Relaxed surfaces of AuLiAs2Mg2 (I-42d)

Miller indices refer to the conventional cell with roughly a = 6.2 Å, c = 12.4 Å. A slab's termination, or an adsorbate's site, needn't be the most stable one. Unless it was free, the lattice is the bulk crystal's, which may come from another functional.

A (112) slab (12 As, 6 Au, 6 Li and 12 Mg atoms), relaxed in r2SCAN with the first 12 atoms held:
36
Lattice="7.5943 0 0 0 8.7357 0 0 0 23.3453" pbc="T T F"
Mg 7.492 4.368 10.733
Mg 3.695 6.552 10.733
Mg 0.161 0 10.918
Mg 3.958 2.184 10.918
As 1.351 2.274 11.645
As 5.148 8.646 11.645
As 5.045 4.458 11.793
As 1.248 6.462 11.793
Au 2.57 0 12.612
Au 6.367 2.184 12.612
Li 2.57 4.368 12.612
Li 6.367 6.552 12.612
Mg 2.925 4.272 7.466
As 0.336 4.389 7.534
As 4.134 6.531 7.534
Mg 6.722 6.648 7.466
Mg 6.336 2.371 7.782
Mg 2.538 8.549 7.782
As 0.065 0.176 8.176
As 3.862 2.008 8.176
Li 1.438 2.249 9.066
Li 5.236 8.671 9.066
Au 5.159 4.928 9.277
Au 1.362 5.991 9.277
Mg 5.132 0.064 14.294
Mg 1.335 2.119 14.294
Mg 5.281 4.282 14.529
Mg 1.484 6.637 14.529
As 2.765 4.237 15.314
As 6.562 6.683 15.314
As 2.664 0.083 15.358
As 6.461 2.101 15.358
Au 0.229 4.431 15.388
Au 4.026 6.488 15.388
Li 0.162 0.03 16.233
Li 3.959 2.154 16.233

A (110) slab (12 As, 6 Au, 6 Li and 12 Mg atoms), relaxed in r2SCAN with the first 12 atoms held:
36
Lattice="7.5943 0 0 -2.57 7.1462 0 0 0 25.4197" pbc="T T F"
As 0.037 2.753 11.528
Au 0 0 11.618
Mg 5.185 1.694 11.618
Li 2.512 3.573 11.618
Mg -0.161 5.452 11.618
As 2.446 6.179 11.708
As 3.731 2.606 13.712
Li 3.797 0 13.802
Mg 1.125 1.879 13.802
Au -1.285 3.573 13.802
Mg 3.9 5.267 13.802
As -1.248 6.327 13.892
As 2.306 6.214 6.632
Li 4.881 6.933 7.12
As -0.113 2.334 7.219
Mg 0.315 4.785 7.355
Mg 5.095 1.564 7.533
Au 3.234 4.149 7.625
As -1.152 6.118 9.232
Au 1.742 6.525 9.183
Mg 1.284 1.614 9.271
Li 6.354 3.425 9.353
As 3.753 2.585 9.547
Mg 4.068 5.306 9.798
Mg 5.353 1.733 15.622
As 2.468 6.158 15.873
Mg -0.001 5.187 16.149
Li 5.069 6.998 16.067
As 0.133 2.545 16.188
Au 3.027 2.951 16.237
Au 4.519 0.576 17.794
Mg 3.81 5.137 17.886
Mg 1.6 1.212 18.064
As -1.398 5.907 18.2
Li 6.166 3.36 18.3
As 3.591 2.641 18.787

A (213) slab (20 As, 10 Au, 10 Li and 20 Mg atoms), relaxed in r2SCAN with the first 22 atoms held:
60
Lattice="7.5943 0 0 2.5121 13.582 0 0 0 25.7216" pbc="T T F"
As 2.475 12.944 10.9
Au 3.797 10.535 11.093
Mg 2.673 3.72 11.182
As 3.76 1.296 11.427
Li 7.594 12.642 11.667
Mg 6.47 5.827 11.756
As 7.661 3.442 11.86
Li 1.285 1.167 12.242
Mg 2.41 7.982 12.152
As 3.863 5.722 12.482
Mg 6.207 10.089 12.727
Au 5.082 3.274 12.816
As 7.557 7.79 13.198
Au 1.285 5.381 13.391
Mg 2.673 12.148 13.48
As 3.76 9.724 13.725
Li 5.082 7.488 13.965
Mg 3.958 0.673 14.055
As 7.661 11.869 14.158
Mg 7.492 2.828 14.451
Li 8.879 9.595 14.54
As 1.351 0.568 14.78
As 2.211 0.021 6.743
Mg 1.491 2.423 7.342
Li 6.376 11.825 7.291
Au 4.32 1.034 7.579
As 6.441 2.327 7.773
Mg 4.901 4.334 8.068
Au 0.376 0.144 8.528
As 2.413 4.503 8.567
Mg 8.694 6.712 8.653
As 6.219 6.381 9.081
Li 7.582 4.111 9.398
As 2.608 8.678 9.41
Mg 5.237 8.715 9.354
Mg 9.136 11.036 9.448
Mg 5.219 13.313 9.641
As 6.511 10.933 9.712
Li 3.782 6.259 9.955
Mg 6.12 1.709 10.359
Au 7.753 8.934 10.877
Mg 3.793 4.848 14.976
As 5.079 2.54 15.534
Mg 7.767 6.827 15.725
As 1.327 4.542 16.029
Mg 6.401 0.357 16.061
Au 6.184 11.361 16.084
Li 2.575 2.373 16.206
Mg 3.996 9.134 16.414
Au 9.3 11.204 16.429
As 5.243 6.555 16.513
Au 2.726 6.765 16.74
Li 6.424 4.323 16.947
Mg 3.991 12.709 17.005
Au 6.545 8.612 17.268
As 9.065 8.837 17.575
As 5.189 10.725 18.319
As 9.407 13.041 18.437
Mg 7.626 11.176 18.517
Li 2.822 10.691 18.919

A (111) slab (20 As, 10 Au, 10 Li and 20 Mg atoms), relaxed in r2SCAN with the first 20 atoms held:
60
Lattice="8.7357 0 0 -4.3678 13.1705 0 0 0 24.675" pbc="T T F"
As 0.09 6.632 10.734
As 4.278 6.572 10.904
Mg 4.368 1.33 11.281
Au -2.184 8.067 11.334
Li 2.184 8.067 11.334
Mg 0 1.634 11.387
As 6.462 2.977 11.764
As 2.274 2.917 11.934
Mg -2.184 10.846 12.311
Au 0 4.412 12.364
Li 4.368 4.412 12.364
Mg 2.184 11.149 12.417
As 4.458 12.493 12.794
As -0.09 12.433 12.964
Mg 0 7.191 13.341
Li 2.184 0.758 13.394
Au 6.552 0.758 13.394
Mg 4.368 7.495 13.448
As 2.094 8.838 13.824
As -2.094 8.778 13.994
Mg 4.461 3.153 7.198
As 2.23 4.497 7.473
As 6.682 4.446 7.599
Mg 0.133 2.998 7.841
Li 0.017 5.935 8.05
As 4.354 0.773 8.353
Mg -2.311 12.845 8.499
Au 4.485 5.487 8.621
Mg 2.002 12.426 8.736
As 8.502 0.683 8.847
Li 6.444 2.294 9.227
As -2.231 10.299 9.286
Au 2.668 2.604 9.364
Mg 4.437 8.744 9.53
Mg -0.022 9.111 9.812
As 2.306 10.169 9.84
Mg 2.132 5.077 10.214
Mg 6.653 5.185 10.25
Li 4.381 11.707 10.313
Au -0.531 11.917 10.49
Mg 6.606 3.568 14.346
Mg 2.096 3.771 14.503
Li 0.048 10.241 14.455
Au 2.252 6.439 14.865
Au 4.395 10.904 14.865
As -0.088 5.138 15.033
As 4.485 5.245 14.96
Mg -0.102 0.419 15.174
Li -2.161 6.567 15.457
Au 4.324 2.828 15.733
Mg 4.275 0.041 15.838
As 6.534 1.518 16.118
As 2.054 1.637 16.109
Mg 2.262 9.704 16.243
Mg -2.04 10.106 16.401
Li -0.075 3.068 16.665
As 0.219 10.97 17.022
Au -3.052 12.677 17.182
As 4.422 10.553 17.459
Li 2.369 12.373 17.541
